Relaxed crystal structures

MgMnS2 (Pnnm), relaxed in r2SCAN+rVV10:
{"group": "Pnnm", "cell": {"a": 6.105, "b": 6.265, "c": 3.626}, "sites": [["Mn", "2a", 0, 0, 0], ["Mg", "2d", 0, 0.5, 0.5], ["S", "4g", 0.2499, 0.3325, 0]]}

LiMnS2 (I41/amd), relaxed in r2SCAN+rVV10:
{"group": "I4_1/amd", "origin": 2, "cell": {"a": 5.005, "c": 10.142}, "sites": [["Li", "4a", 0, 0.75, 0.125], ["Mn", "4b", 0, 0.25, 0.375], ["S", "8e", 0, 0.25, 0.1423]]}

LiMnS2 (Pnnm), relaxed in r2SCAN+rVV10:
{"group": "Pnnm", "cell": {"a": 5.979, "b": 6.328, "c": 3.375}, "sites": [["Mn", "2a", 0, 0, 0], ["Li", "2d", 0, 0.5, 0.5], ["S", "4g", 0.2858, 0.3416, 0]]}

MgMnS2 (Imm2), relaxed in r2SCAN+rVV10:
{"group": "Imm2", "cell": {"a": 3.625, "b": 12.189, "c": 6.271}, "sites": [["Mn", "4d", 0, 0.123, 0], ["Mg", "4d", 0, 0.3738, 0.0014], ["S", "2a", 0, 0, 0.3362], ["S", "2b", 0, 0.5, 0.3358], ["S", "4d", 0, 0.2504, 0.6692]]}

MgMnS2 (Pmma), relaxed in r2SCAN+rVV10:
{"group": "Pmma", "cell": {"a": 6.091, "b": 3.618, "c": 6.277}, "sites": [["Mn", "2a", 0, 0, 0], ["Mg", "2d", 0, 0.5, 0.5], ["S", "2e", 0.25, 0, 0.3336], ["S", "2f", 0.25, 0.5, 0.8355]]}

Li2MnS2 (Fdd2), relaxed in r2SCAN:
{"group": "Fdd2", "cell": {"a": 8.248, "b": 8.096, "c": 10.928}, "sites": [["Mn", "8a", 0, 0, 0.995], ["Li", "8a", 0, 0, 0.5295], ["Li", "8a", 0, 0, 0.2644], ["S", "16b", 0.2324, -0.0043, 0.1332]]}

Mg2MnP2 (Fdd2), relaxed in r2SCAN:
{"group": "Fdd2", "cell": {"a": 8.684, "b": 8.41, "c": 11.435}, "sites": [["Mn", "8a", 0, 0, 0.99], ["Mg", "8a", 0, 0, 0.5263], ["Mg", "8a", 0, 0, 0.254], ["P", "16b", 0.2349, -0.0032, 0.1275]]}

MgMnS2 (P-6m2), relaxed in r2SCAN+rVV10:
{"group": "P-6m2", "cell": {"a": 3.642, "c": 12.055}, "sites": [["Mn", "2i", "2/3", "1/3", 0.1243], ["Mg", "2g", 0, 0, 0.3726], ["S", "1a", 0, 0, 0], ["S", "2h", "1/3", "2/3", 0.2482], ["S", "1f", "2/3", "1/3", 0.5]]}
